Relaxed structures from a DFT study of the aqueous cleavage of the Si-O bond of Si(OH)3-OZr(OH)3 (a cluster model of a silicate of Zr) by HF2⁻; 3 further explicit waters

They can include metastable forms and fragments. Learned potentials proposed many of the starting structures.

The reactants' complex (2 F, 13 H, 10 O, 1 Si and 1 Zr atoms, charge -1, singlet), relaxed in B3LYP-D4 in a continuum of water:
27
pbc="F F F"
O 0.329 1.195 -2.049
Zr -0.371 -0.794 -1.446
O -0.728 -2.677 -0.291
O -1.998 -0.981 -2.582
O -1.23 0.143 0.138
Si -1.313 0.786 1.615
O -2.844 0.726 2.241
O -0.4 -0.049 2.687
O -0.88 2.367 1.589
F 0.474 -2.347 1.848
F 0.702 2.957 -0.385
O 1.523 -0.869 -0.066
O 2.552 1.484 0.725
O 0.865 -1.659 -2.778
H 0.994 1.277 -2.749
H -0.481 -3.516 -0.71
H -2.91 -0.755 -2.35
H -0.279 -2.649 0.637
H -0.079 -0.951 2.406
H -3.513 1.287 1.821
H 1.905 -0.004 0.249
H 0.477 1.963 -1.365
H 1.319 -1.4 0.747
H 2.465 1.576 1.686
H -0.276 2.639 0.843
H 1.807 -1.869 -2.804
H 1.891 2.119 0.343

The products' complex (2 F, 13 H, 10 O, 1 Si and 1 Zr atoms, charge -1, singlet), relaxed in B3LYP-D4 in a continuum of water:
27
pbc="F F F"
O -1.37 -2.467 2.083
Zr -1.098 -1.257 0.495
O -2.351 0.53 1.337
O -0.853 0.158 -1.307
O 0.373 -0.081 1.352
Si 2.954 -0.162 -1.057
O 2.118 -1.284 -1.882
O 2.69 1.348 -1.594
O 2.814 -0.334 0.549
F 4.516 -0.412 -1.388
F 0.384 2.345 -1.163
O 0.188 -2.467 -0.568
O -0.693 2.621 1.176
O -2.869 -1.7 -0.379
H -0.78 -2.514 2.847
H -3.217 0.67 0.924
H -0.376 1.051 -1.277
H -1.869 1.402 1.296
H 1.789 1.767 -1.428
H 1.385 -1.774 -1.391
H 0.467 -3.319 -0.203
H 0.259 0.862 1.554
H -1.589 0.241 -1.93
H -0.273 2.635 0.27
H 1.868 -0.25 0.916
H -3.613 -1.153 -0.661
H -0.852 3.542 1.429

An intermediate (2 F, 13 H, 10 O, 1 Si and 1 Zr atoms, charge -1, singlet), relaxed in B3LYP-D4 in a continuum of water:
27
pbc="F F F"
O -1.325 -0.401 1.16
Zr -0.776 -0.936 -0.97
O 0.43 1.044 -0.801
O -0.323 -0.841 -2.933
O 0.81 -1.75 -0.114
Si 2.111 -1.332 0.825
O 2.834 -2.393 1.917
O 2.7 0.248 0.562
O 1.051 -0.731 2.106
F 3.235 -1.908 -0.405
F -2.77 1.742 0.948
O -2.469 0.558 -1.235
O -0.713 3.181 0.339
O -2.016 -2.499 -1.061
H -1.823 0.452 1.286
H 1.289 0.931 -0.325
H 0.273 -0.201 -3.345
H 0.006 1.86 -0.412
H 3.425 0.268 -0.08
H 3.553 -2.9 1.514
H -2.686 1.111 -0.406
H -0.462 -0.397 1.682
H -2.403 1.169 -1.985
H -1.561 2.726 0.61
H 1.494 -0.265 2.827
H -2.91 -2.604 -1.412
H -0.976 3.868 -0.291

An intermediate (2 F, 13 H, 10 O, 1 Si and 1 Zr atoms, charge -1, singlet), relaxed in B3LYP-D4 in a continuum of water:
27
pbc="F F F"
O 1.069 1.873 -0.806
Zr -0.511 1.643 0.799
O -1.495 0.478 -0.906
O -2.023 0.869 1.885
O 0.51 -0.352 0.99
Si 0.2 -2.131 0.793
O -1.437 -1.732 0.612
O 0.888 -2.36 2.309
O 1.145 -2.261 -0.565
F 2.017 -0.142 -1.877
F -0.195 -3.812 0.696
O 0.725 2.318 2.237
O -0.223 -0.098 -3.186
O -1.292 3.387 0.276
H 1.516 1.05 -1.23
H -1.036 0.327 -1.781
H -2.161 -0.091 1.806
H -1.662 -0.422 -0.529
H 0.928 -3.291 2.567
H -2.001 -2.504 0.465
H 1.418 -0.203 1.292
H 1.752 2.544 -0.662
H 1.283 1.779 2.815
H -0.199 0.619 -3.837
H 1.483 -1.425 -0.972
H -1.391 4.068 -0.4
H 0.693 -0.131 -2.791
